Relaxed structures from a DFT study of these cases:
- bis(cyclopentadienyl)cobalt adsorbed on bare Ru(0001)
- the reaction CoCp2 → C10H9Co* + H* (by C-H scission; CoCp2 = bis(cyclopentadienyl)cobalt) on bare Ru(0001)
- the reaction CoCp2 → Co(C5H5)* + C5H5* (CoCp2 = bis(cyclopentadienyl)cobalt) on bare Ru(0001)

They can include metastable forms and reference structures, such as a clean host or a free molecule. Learned potentials proposed many of the starting structures, and made any amorphous part.

A slab (C10CoH10Ru64, net moment 1.4 μB), relaxed in r2SCAN+rVV10 with the first 32 atoms held:
85
Lattice="10.788 0 0 -5.394 9.3427 0 0 0 27.5" pbc="T T F"
Ru 0 1.557 6
Ru 2.697 1.557 6
Ru 5.394 1.557 6
Ru 8.091 1.557 6
Ru -1.348 3.893 6
Ru 1.348 3.893 6
Ru 4.045 3.893 6
Ru 6.743 3.893 6
Ru -2.697 6.228 6
Ru 0 6.228 6
Ru 2.697 6.228 6
Ru 5.394 6.228 6
Ru -4.045 8.564 6
Ru -1.348 8.564 6
Ru 1.348 8.564 6
Ru 4.045 8.564 6
Ru 1.348 0.779 8.126
Ru 4.045 0.779 8.126
Ru 6.743 0.779 8.126
Ru 9.44 0.779 8.126
Ru 0 3.114 8.126
Ru 2.697 3.114 8.126
Ru 5.394 3.114 8.126
Ru 8.091 3.114 8.126
Ru -1.348 5.45 8.126
Ru 1.348 5.45 8.126
Ru 4.045 5.45 8.126
Ru 6.743 5.45 8.126
Ru -2.697 7.786 8.126
Ru 0 7.786 8.126
Ru 2.697 7.786 8.126
Ru 5.394 7.786 8.126
Ru -0.007 1.56 10.249
Ru 8.094 1.56 10.249
Ru -1.35 3.891 10.246
Ru -2.701 6.23 10.245
Ru 0 6.229 10.245
Ru 2.693 6.227 10.248
Ru 5.395 6.228 10.249
Ru 4.045 8.57 10.244
Ru 2.695 1.559 10.261
Ru 5.392 1.558 10.261
Ru 1.344 3.895 10.257
Ru 4.043 3.891 10.26
Ru 6.743 3.895 10.257
Ru -4.051 8.562 10.255
Ru -1.351 8.562 10.257
Ru 1.349 8.564 10.255
Ru 1.376 0.806 12.286
Ru 4.042 0.772 12.304
Ru 6.708 0.806 12.287
Ru 0.001 3.141 12.298
Ru 2.69 3.121 12.306
Ru 5.396 3.122 12.306
Ru 8.083 3.143 12.297
Ru 1.323 5.43 12.298
Ru 4.042 5.403 12.294
Ru 6.762 5.429 12.297
Ru -1.352 5.455 12.308
Ru -2.677 7.784 12.296
Ru -0.027 7.784 12.296
Ru 2.678 7.783 12.327
Ru 5.405 7.782 12.331
Ru 9.435 0.794 12.39
C 4.057 7.357 14.495
C 8.71 0.262 14.575
C 10.162 0.271 14.58
C 2.868 8.204 14.571
C 5.233 8.22 14.577
H 4.063 6.29 14.69
H -0.012 1.109 14.879
H 8.084 1.091 14.872
H 1.879 7.868 14.852
H 6.227 7.897 14.853
Co 4.046 8.489 16.266
H 2.74 6.526 17.854
H 5.429 6.586 17.86
C 3.357 7.409 17.919
C 4.773 7.441 17.923
C 9.41 0.278 18.035
C 2.886 8.759 17.972
C 5.183 8.811 17.98
H 1.852 9.069 17.963
H -4.585 9.166 17.979
H 9.385 1.356 18.066

A slab (C10CoH10Ru64, net moment 1.6 μB), relaxed in r2SCAN+rVV10 with the first 32 atoms held:
85
Lattice="10.788 0 0 -5.394 9.3427 0 0 0 27.5" pbc="T T F"
Ru 0 1.557 6
Ru 2.697 1.557 6
Ru 5.394 1.557 6
Ru 8.091 1.557 6
Ru -1.348 3.893 6
Ru 1.348 3.893 6
Ru 4.045 3.893 6
Ru 6.743 3.893 6
Ru -2.697 6.228 6
Ru 0 6.228 6
Ru 2.697 6.228 6
Ru 5.394 6.228 6
Ru -4.045 8.564 6
Ru -1.348 8.564 6
Ru 1.348 8.564 6
Ru 4.045 8.564 6
Ru 1.348 0.779 8.126
Ru 4.045 0.779 8.126
Ru 6.743 0.779 8.126
Ru 9.44 0.779 8.126
Ru 0 3.114 8.126
Ru 2.697 3.114 8.126
Ru 5.394 3.114 8.126
Ru 8.091 3.114 8.126
Ru -1.348 5.45 8.126
Ru 1.348 5.45 8.126
Ru 4.045 5.45 8.126
Ru 6.743 5.45 8.126
Ru -2.697 7.786 8.126
Ru 0 7.786 8.126
Ru 2.697 7.786 8.126
Ru 5.394 7.786 8.126
Ru -0.001 1.56 10.242
Ru -0.002 6.228 10.247
Ru -4.046 8.562 10.248
Ru -1.352 8.566 10.245
Ru 1.348 8.566 10.245
Ru 4.042 8.562 10.247
Ru 2.691 1.555 10.254
Ru 5.392 1.556 10.257
Ru 8.093 1.556 10.254
Ru -1.346 3.896 10.253
Ru 1.342 3.896 10.252
Ru 4.044 3.896 10.259
Ru 6.74 3.895 10.26
Ru -2.696 6.231 10.257
Ru 2.691 6.231 10.258
Ru 5.391 6.226 10.259
Ru 1.362 0.781 12.331
Ru 4.066 0.778 12.295
Ru 6.715 0.778 12.296
Ru 9.418 0.78 12.328
Ru 2.727 3.144 12.287
Ru 5.39 3.108 12.304
Ru 8.054 3.144 12.287
Ru -1.357 5.479 12.299
Ru 1.35 5.477 12.299
Ru 4.037 5.458 12.306
Ru 6.745 5.459 12.306
Ru 5.39 7.74 12.295
Ru -2.678 7.766 12.298
Ru -0.004 7.792 12.309
Ru 2.672 7.767 12.298
Ru -0.004 3.135 12.375
C 0.009 0.316 14.531
C 9.602 1.155 14.546
C 1.193 1.168 14.55
C -0.729 2.549 14.616
C 0.721 2.557 14.619
H 5.409 8.59 14.714
H 2.175 0.844 14.866
H 8.626 0.819 14.867
H -1.36 3.389 14.866
H 1.343 3.404 14.871
Co -0.001 1.499 16.285
H -4.087 8.908 17.91
H 4.011 8.96 17.908
C 0.692 0.451 17.96
C 10.054 0.479 17.959
C 1.16 1.793 18.009
C 9.638 1.838 18.009
H 2.192 2.108 18.007
H 8.619 2.193 18.007
C 0.022 2.649 18.027
H 0.043 3.729 18.037

A slab (C10CoH10Ru64, net moment 0.2 μB), relaxed in r2SCAN+rVV10 with the first 32 atoms held:
85
Lattice="10.788 0 0 -5.394 9.3427 0 0 0 27.5" pbc="T T F"
Ru 0 1.557 6
Ru 2.697 1.557 6
Ru 5.394 1.557 6
Ru 8.091 1.557 6
Ru -1.348 3.893 6
Ru 1.348 3.893 6
Ru 4.045 3.893 6
Ru 6.743 3.893 6
Ru -2.697 6.228 6
Ru 0 6.228 6
Ru 2.697 6.228 6
Ru 5.394 6.228 6
Ru -4.045 8.564 6
Ru -1.348 8.564 6
Ru 1.348 8.564 6
Ru 4.045 8.564 6
Ru 1.348 0.779 8.126
Ru 4.045 0.779 8.126
Ru 6.743 0.779 8.126
Ru 9.44 0.779 8.126
Ru 0 3.114 8.126
Ru 2.697 3.114 8.126
Ru 5.394 3.114 8.126
Ru 8.091 3.114 8.126
Ru -1.348 5.45 8.126
Ru 1.348 5.45 8.126
Ru 4.045 5.45 8.126
Ru 6.743 5.45 8.126
Ru -2.697 7.786 8.126
Ru 0 7.786 8.126
Ru 2.697 7.786 8.126
Ru 5.394 7.786 8.126
Ru -0.002 1.559 10.249
Ru -4.047 8.566 10.249
Ru 2.696 1.558 10.251
Ru 5.392 1.559 10.253
Ru 8.088 1.559 10.252
Ru -1.351 3.894 10.252
Ru 1.347 3.895 10.252
Ru 4.044 3.894 10.252
Ru 6.741 3.894 10.254
Ru -2.7 6.229 10.252
Ru -0.002 6.23 10.254
Ru 2.695 6.229 10.253
Ru 5.392 6.228 10.252
Ru -1.35 8.566 10.254
Ru 1.346 8.565 10.254
Ru 4.042 8.565 10.251
Ru 1.346 0.783 12.301
Ru 4.039 0.782 12.307
Ru 6.742 0.78 12.307
Ru 9.436 0.776 12.3
Ru -0.003 3.119 12.303
Ru 2.696 3.114 12.305
Ru 5.39 3.115 12.307
Ru 8.089 3.116 12.306
Ru -1.353 5.453 12.307
Ru 1.346 5.451 12.307
Ru 4.041 5.452 12.306
Ru 6.74 5.452 12.307
Ru -2.699 7.787 12.305
Ru -0.004 7.788 12.307
Ru 2.694 7.789 12.306
Ru 5.388 7.786 12.3
H 0.848 2.57 14.969
H 4.869 8.069 14.997
H -3.392 8.959 14.986
H 9.123 1.657 15.083
C -1.053 1.919 15.939
C 0.276 2.413 15.877
C 5.49 8.216 15.875
C -3.959 8.689 15.87
Co 0.211 0.635 16.904
C 0.748 2.567 17.214
C 5.086 8.04 17.234
C -3.541 8.829 17.225
C 9.373 1.786 17.315
H 1.74 2.885 17.496
H 4.109 7.718 17.561
H -2.585 9.209 17.551
H 8.433 1.405 17.683
C -0.305 2.198 18.106
C -4.612 8.407 18.072
H -0.249 2.182 19.183
H -4.612 8.418 19.151

A slab (C10CoH10Ru64, net moment 0.2 μB), relaxed in r2SCAN+rVV10 with the first 32 atoms held:
85
Lattice="10.788 0 0 -5.394 9.3427 0 0 0 27.5" pbc="T T F"
Ru 0 1.557 6
Ru 2.697 1.557 6
Ru 5.394 1.557 6
Ru 8.091 1.557 6
Ru -1.348 3.893 6
Ru 1.348 3.893 6
Ru 4.045 3.893 6
Ru 6.743 3.893 6
Ru -2.697 6.228 6
Ru 0 6.228 6
Ru 2.697 6.228 6
Ru 5.394 6.228 6
Ru -4.045 8.564 6
Ru -1.348 8.564 6
Ru 1.348 8.564 6
Ru 4.045 8.564 6
Ru 1.348 0.779 8.126
Ru 4.045 0.779 8.126
Ru 6.743 0.779 8.126
Ru 9.44 0.779 8.126
Ru 0 3.114 8.126
Ru 2.697 3.114 8.126
Ru 5.394 3.114 8.126
Ru 8.091 3.114 8.126
Ru -1.348 5.45 8.126
Ru 1.348 5.45 8.126
Ru 4.045 5.45 8.126
Ru 6.743 5.45 8.126
Ru -2.697 7.786 8.126
Ru 0 7.786 8.126
Ru 2.697 7.786 8.126
Ru 5.394 7.786 8.126
Ru 4.044 3.894 10.247
Ru -0.003 1.558 10.253
Ru 2.694 1.558 10.251
Ru 5.393 1.559 10.25
Ru 8.089 1.559 10.254
Ru -1.351 3.895 10.253
Ru 1.345 3.894 10.252
Ru 6.742 3.894 10.251
Ru -2.698 6.23 10.253
Ru -0.002 6.23 10.254
Ru 2.694 6.231 10.251
Ru 5.393 6.23 10.252
Ru -4.047 8.565 10.253
Ru -1.351 8.564 10.252
Ru 1.346 8.565 10.253
Ru 4.043 8.566 10.254
Ru 1.344 0.783 12.306
Ru 4.041 0.778 12.301
Ru 6.74 0.781 12.305
Ru 9.436 0.781 12.307
Ru 0 3.116 12.307
Ru 2.692 3.113 12.3
Ru 5.393 3.119 12.3
Ru 8.084 3.117 12.308
Ru 6.739 5.45 12.305
Ru -1.352 5.451 12.307
Ru 1.345 5.452 12.305
Ru 4.043 5.454 12.301
Ru -2.702 7.788 12.308
Ru -0.003 7.788 12.307
Ru 2.693 7.787 12.307
Ru 5.392 7.786 12.307
H 3.298 1.227 14.998
H 5.845 2.051 15.036
H 2.269 4.22 15.04
H 4.825 5.015 14.99
C 3.903 1.36 15.889
C 5.252 1.806 15.911
C 2.867 4.464 15.911
C 4.223 4.888 15.884
Co 4.066 3.132 16.913
C 3.468 1.22 17.238
C 4.665 5.052 17.232
C 5.661 1.919 17.274
C 2.476 4.34 17.275
H 5.66 5.337 17.535
H 2.474 0.938 17.551
H 6.626 2.263 17.614
H 1.515 3.995 17.624
C 4.56 1.551 18.098
C 3.584 4.719 18.095
H 4.537 1.568 19.177
H 3.61 4.704 19.174

A slab (C10CoH10Ru64, net moment 1.6 μB), relaxed in r2SCAN+rVV10 with the first 32 atoms held:
85
Lattice="10.788 0 0 -5.394 9.3427 0 0 0 27.5" pbc="T T F"
Ru 0 1.557 6
Ru 2.697 1.557 6
Ru 5.394 1.557 6
Ru 8.091 1.557 6
Ru -1.348 3.893 6
Ru 1.348 3.893 6
Ru 4.045 3.893 6
Ru 6.743 3.893 6
Ru -2.697 6.228 6
Ru 0 6.228 6
Ru 2.697 6.228 6
Ru 5.394 6.228 6
Ru -4.045 8.564 6
Ru -1.348 8.564 6
Ru 1.348 8.564 6
Ru 4.045 8.564 6
Ru 1.348 0.779 8.126
Ru 4.045 0.779 8.126
Ru 6.743 0.779 8.126
Ru 9.44 0.779 8.126
Ru 0 3.114 8.126
Ru 2.697 3.114 8.126
Ru 5.394 3.114 8.126
Ru 8.091 3.114 8.126
Ru -1.348 5.45 8.126
Ru 1.348 5.45 8.126
Ru 4.045 5.45 8.126
Ru 6.743 5.45 8.126
Ru -2.697 7.786 8.126
Ru 0 7.786 8.126
Ru 2.697 7.786 8.126
Ru 5.394 7.786 8.126
Ru -0.002 1.556 10.248
Ru 2.698 1.556 10.249
Ru 5.391 1.558 10.246
Ru 8.09 1.559 10.245
Ru 1.35 3.896 10.241
Ru 0 6.233 10.25
Ru 1.346 8.564 10.246
Ru -1.35 3.894 10.251
Ru 4.039 3.889 10.255
Ru 6.74 3.891 10.257
Ru -2.7 6.231 10.26
Ru 2.688 6.23 10.254
Ru 5.392 6.231 10.259
Ru -4.048 8.562 10.26
Ru -1.348 8.567 10.258
Ru 4.04 8.567 10.258
Ru 1.352 0.734 12.293
Ru 4.066 0.761 12.299
Ru 6.742 0.784 12.309
Ru 9.418 0.759 12.296
Ru -0.019 3.112 12.314
Ru 5.413 3.112 12.296
Ru 8.061 3.114 12.296
Ru 6.74 5.444 12.304
Ru -1.386 5.482 12.29
Ru 4.077 5.475 12.285
Ru -2.694 7.793 12.307
Ru -0.008 7.817 12.299
Ru 2.7 7.81 12.298
Ru 5.385 7.793 12.305
Ru 2.71 3.113 12.351
Ru 1.348 5.469 12.369
C 0.218 3.343 14.526
C 1.517 2.672 14.552
C 2.572 3.675 14.584
C 0.487 4.782 14.597
C 1.923 4.994 14.607
H 1.66 1.615 14.743
H -0.258 5.536 14.814
H -0.704 2.885 14.858
H 3.594 3.492 14.881
H 2.417 5.912 14.892
Co 1.33 3.856 16.287
H 0.41 1.712 17.923
H 3.035 2.307 17.947
C 0.834 2.703 17.967
C 2.225 3.02 17.982
C 0.108 3.925 17.989
H -0.966 4.028 17.964
C 2.36 4.436 18.027
C 1.051 4.995 18.017
H 3.288 4.986 18.038
H 0.812 6.048 18.016

A slab (C10CoH10Ru64, net moment 1.6 μB), relaxed in r2SCAN+rVV10 with the first 32 atoms held:
85
Lattice="10.788 0 0 -5.394 9.3427 0 0 0 27.5" pbc="T T F"
Ru 0 1.557 6
Ru 2.697 1.557 6
Ru 5.394 1.557 6
Ru 8.091 1.557 6
Ru -1.348 3.893 6
Ru 1.348 3.893 6
Ru 4.045 3.893 6
Ru 6.743 3.893 6
Ru -2.697 6.228 6
Ru 0 6.228 6
Ru 2.697 6.228 6
Ru 5.394 6.228 6
Ru -4.045 8.564 6
Ru -1.348 8.564 6
Ru 1.348 8.564 6
Ru 4.045 8.564 6
Ru 1.348 0.779 8.126
Ru 4.045 0.779 8.126
Ru 6.743 0.779 8.126
Ru 9.44 0.779 8.126
Ru 0 3.114 8.126
Ru 2.697 3.114 8.126
Ru 5.394 3.114 8.126
Ru 8.091 3.114 8.126
Ru -1.348 5.45 8.126
Ru 1.348 5.45 8.126
Ru 4.045 5.45 8.126
Ru 6.743 5.45 8.126
Ru -2.697 7.786 8.126
Ru 0 7.786 8.126
Ru 2.697 7.786 8.126
Ru 5.394 7.786 8.126
Ru 2.696 1.559 10.248
Ru 5.388 1.557 10.234
Ru 8.089 1.56 10.249
Ru -4.047 8.566 10.249
Ru -1.351 8.566 10.248
Ru -0.003 1.558 10.251
Ru -1.351 3.894 10.262
Ru 1.348 3.891 10.255
Ru 4.042 3.896 10.256
Ru 6.741 3.892 10.251
Ru -2.699 6.229 10.251
Ru -0.005 6.233 10.256
Ru 2.701 6.233 10.258
Ru 5.395 6.23 10.252
Ru 1.348 8.563 10.255
Ru 4.045 8.568 10.253
Ru 1.35 0.784 12.305
Ru 4.006 0.759 12.292
Ru 6.74 0.767 12.331
Ru 9.467 0.763 12.29
Ru 0.03 3.123 12.295
Ru 2.667 3.118 12.297
Ru 5.377 3.125 12.337
Ru -1.33 5.477 12.296
Ru 1.348 5.454 12.303
Ru 4.029 5.477 12.296
Ru 6.741 5.487 12.29
Ru -2.696 7.792 12.304
Ru -0.014 7.767 12.296
Ru 2.709 7.766 12.296
Ru 5.391 7.789 12.306
Ru 8.116 3.134 12.385
C 7.034 1.168 14.54
C 5.721 1.808 14.548
C 5.892 3.258 14.545
C 8.037 2.244 14.571
C 7.339 3.522 14.572
H 4.788 1.296 14.747
H 9.072 2.101 14.848
H 7.219 0.156 14.876
H 5.14 3.962 14.871
H 7.777 4.469 14.856
Co 6.772 2.381 16.27
H 5.742 0.31 17.921
H 4.479 2.685 17.921
H 8.396 0.776 17.983
C 6.217 1.279 17.958
C 7.619 1.524 17.989
C 5.548 2.538 17.959
C 7.813 2.935 17.997
H 8.766 3.442 17.992
C 6.534 3.563 17.988
H 6.348 4.626 17.982

A slab (C10CoH10Ru64), relaxed in r2SCAN+rVV10 with the first 32 atoms held:
85
Lattice="10.788 0 0 -5.394 9.3427 0 0 0 27.5" pbc="T T F"
Ru 0 1.557 6
Ru 2.697 1.557 6
Ru 5.394 1.557 6
Ru 8.091 1.557 6
Ru -1.348 3.893 6
Ru 1.348 3.893 6
Ru 4.045 3.893 6
Ru 6.743 3.893 6
Ru -2.697 6.228 6
Ru 0 6.228 6
Ru 2.697 6.228 6
Ru 5.394 6.228 6
Ru -4.045 8.564 6
Ru -1.348 8.564 6
Ru 1.348 8.564 6
Ru 4.045 8.564 6
Ru 1.348 0.779 8.126
Ru 4.045 0.779 8.126
Ru 6.743 0.779 8.126
Ru 9.44 0.779 8.126
Ru 0 3.114 8.126
Ru 2.697 3.114 8.126
Ru 5.394 3.114 8.126
Ru 8.091 3.114 8.126
Ru -1.348 5.45 8.126
Ru 1.348 5.45 8.126
Ru 4.045 5.45 8.126
Ru 6.743 5.45 8.126
Ru -2.697 7.786 8.126
Ru 0 7.786 8.126
Ru 2.697 7.786 8.126
Ru 5.394 7.786 8.126
Ru 5.394 1.557 10.241
Ru -1.357 3.893 10.236
Ru -2.699 6.227 10.233
Ru -0.016 6.223 10.235
Ru -4.05 8.57 10.249
Ru 0 1.554 10.251
Ru 2.696 1.559 10.253
Ru 8.087 1.559 10.255
Ru 1.348 3.898 10.257
Ru 4.047 3.896 10.252
Ru 6.74 3.894 10.251
Ru 2.694 6.229 10.252
Ru 5.391 6.227 10.261
Ru -1.347 8.566 10.263
Ru 1.345 8.568 10.261
Ru 4.041 8.565 10.252
Ru 1.352 0.785 12.303
Ru 4.031 0.805 12.294
Ru 6.751 0.8 12.299
Ru 9.431 0.784 12.303
Ru -0.011 3.07 12.283
Ru 2.697 3.092 12.294
Ru 5.39 3.095 12.331
Ru 8.103 3.118 12.302
Ru 1.368 5.458 12.331
Ru 4.044 5.463 12.322
Ru 6.761 5.461 12.324
Ru -2.747 7.807 12.283
Ru 0.016 7.811 12.339
Ru 2.732 7.81 12.296
Ru 5.39 7.795 12.304
Ru -1.366 5.44 12.368
H 5.404 4.68 13.384
C -0.237 6.098 13.947
H 1.081 4.332 14.612
H -1.145 8.099 14.623
C 0.876 5.396 14.664
C -0.312 7.407 14.669
H 7.537 5.576 15.391
H -1.724 3.397 15.629
C 1.407 6.24 15.69
C 0.685 7.458 15.695
Co -0.558 5.896 16.012
C -2.539 5.396 16.186
C -1.723 4.236 16.312
H 2.204 5.971 16.368
H 0.835 8.283 16.377
C -2.166 6.313 17.21
C -0.841 4.432 17.413
H -2.574 7.302 17.351
H -0.073 3.749 17.739
C -1.111 5.721 17.965
H -0.583 6.182 18.787

A slab (C10CoH10Ru64, net moment 1.5 μB), relaxed in r2SCAN+rVV10 with the first 32 atoms held:
85
Lattice="10.788 0 0 -5.394 9.3427 0 0 0 27.5" pbc="T T F"
Ru 0 1.557 6
Ru 2.697 1.557 6
Ru 5.394 1.557 6
Ru 8.091 1.557 6
Ru -1.348 3.893 6
Ru 1.349 3.893 6
Ru 4.046 3.893 6
Ru 6.743 3.893 6
Ru -2.697 6.229 6
Ru 0 6.229 6
Ru 2.697 6.229 6
Ru 5.394 6.229 6
Ru -4.045 8.564 6
Ru -1.348 8.564 6
Ru 1.349 8.564 6
Ru 4.046 8.564 6
Ru 1.349 0.779 8.126
Ru 4.045 0.779 8.126
Ru 6.743 0.779 8.126
Ru 9.44 0.779 8.126
Ru 0 3.114 8.126
Ru 2.697 3.114 8.126
Ru 5.394 3.114 8.126
Ru 8.091 3.114 8.126
Ru -1.348 5.45 8.126
Ru 1.349 5.45 8.126
Ru 4.046 5.45 8.126
Ru 6.743 5.45 8.126
Ru -2.697 7.786 8.126
Ru 0 7.786 8.126
Ru 2.697 7.786 8.126
Ru 5.394 7.786 8.126
Ru 2.694 1.561 10.242
Ru 5.395 1.564 10.244
Ru -2.7 6.225 10.249
Ru -0.002 6.233 10.247
Ru -4.051 8.566 10.244
Ru -1.34 8.561 10.223
Ru 1.345 8.561 10.246
Ru 4.044 8.564 10.249
Ru -0.007 1.56 10.251
Ru 8.088 1.553 10.27
Ru -1.345 3.897 10.254
Ru 1.35 3.894 10.264
Ru 4.036 3.896 10.267
Ru 6.73 3.899 10.258
Ru 2.694 6.223 10.256
Ru 5.387 6.234 10.254
Ru 6.687 0.739 12.321
Ru 9.468 0.745 12.324
Ru 4.052 0.785 12.329
Ru -0.012 3.143 12.297
Ru 2.69 3.144 12.302
Ru 5.389 3.137 12.299
Ru 8.083 3.224 12.332
Ru -1.35 5.418 12.296
Ru 6.735 5.426 12.298
Ru 1.331 5.461 12.307
Ru 4.044 5.456 12.306
Ru -2.71 7.778 12.334
Ru 0.037 7.785 12.301
Ru 2.684 7.769 12.302
Ru 5.357 7.795 12.296
Ru 1.31 0.787 12.395
Co 8.076 1.608 14.102
C 3.573 0.785 14.439
C -1.751 8.679 14.417
C 2.143 1.13 14.481
C -3.079 8.125 14.454
C -4.013 9.263 14.487
H -0.866 8.12 14.708
H 4.319 1.386 14.946
H 1.787 2.078 14.868
H -3.304 7.174 14.92
H -5.019 9.182 14.881
H 6.087 2.877 15.709
H 6.268 0.18 15.816
C 7.091 0.877 15.824
C 6.995 2.297 15.781
C 8.313 2.832 15.806
H -2.213 3.877 15.762
C 8.472 0.534 15.881
C 9.225 1.74 15.87
H -0.487 1.819 15.895
H 3.475 8.873 15.903

A slab (C10CoH10Ru64, net moment 1.5 μB), relaxed in r2SCAN+rVV10 with the first 32 atoms held:
85
Lattice="10.788 0 0 -5.394 9.3427 0 0 0 27.5" pbc="T T F"
Ru 0 1.557 6
Ru 2.697 1.557 6
Ru 5.394 1.557 6
Ru 8.091 1.557 6
Ru -1.348 3.893 6
Ru 1.348 3.893 6
Ru 4.045 3.893 6
Ru 6.743 3.893 6
Ru -2.697 6.228 6
Ru 0 6.228 6
Ru 2.697 6.228 6
Ru 5.394 6.228 6
Ru -4.045 8.564 6
Ru -1.348 8.564 6
Ru 1.348 8.564 6
Ru 4.045 8.564 6
Ru 1.348 0.779 8.126
Ru 4.045 0.779 8.126
Ru 6.743 0.779 8.126
Ru 9.44 0.779 8.126
Ru 0 3.114 8.126
Ru 2.697 3.114 8.126
Ru 5.394 3.114 8.126
Ru 8.091 3.114 8.126
Ru -1.348 5.45 8.126
Ru 1.348 5.45 8.126
Ru 4.045 5.45 8.126
Ru 6.743 5.45 8.126
Ru -2.697 7.786 8.126
Ru 0 7.786 8.126
Ru 2.697 7.786 8.126
Ru 5.394 7.786 8.126
Ru -0.005 1.564 10.243
Ru 2.696 1.561 10.243
Ru -2.697 6.225 10.247
Ru 5.39 6.232 10.247
Ru -4.058 8.563 10.223
Ru -1.347 8.566 10.242
Ru 1.346 8.564 10.25
Ru 4.044 8.562 10.244
Ru 5.396 1.561 10.252
Ru 8.09 1.554 10.269
Ru -1.34 3.899 10.258
Ru 1.354 3.896 10.268
Ru 4.04 3.895 10.263
Ru 6.735 3.898 10.254
Ru 0.001 6.236 10.255
Ru 2.695 6.223 10.256
Ru 6.707 0.747 12.325
Ru 9.486 0.74 12.322
Ru 1.334 0.787 12.331
Ru -0.001 3.139 12.299
Ru 2.698 3.145 12.301
Ru 5.4 3.142 12.297
Ru 8.091 3.223 12.332
Ru -1.347 5.426 12.298
Ru 6.737 5.42 12.296
Ru 1.342 5.458 12.308
Ru 4.055 5.462 12.305
Ru -2.693 7.778 12.328
Ru 0.031 7.796 12.297
Ru 2.702 7.77 12.301
Ru 5.352 7.785 12.301
Ru 4.076 0.788 12.397
Co 8.112 1.605 14.105
C 1.823 0.82 14.444
C -2.368 8.127 14.449
C -3.682 8.72 14.412
C 3.262 1.127 14.488
C -1.405 9.239 14.488
H -4.582 8.182 14.701
H 1.088 1.445 14.936
H 3.643 2.062 14.881
H -2.172 7.173 14.922
H -0.4 9.128 14.875
H -0.748 2.936 15.736
H 9.938 0.236 15.847
C 9.094 0.907 15.841
C 9.148 2.33 15.798
C 7.815 2.825 15.805
H 7.522 3.862 15.756
C 7.724 0.523 15.878
C 6.935 1.706 15.857
H 5.857 1.753 15.869
H 1.961 8.851 15.893
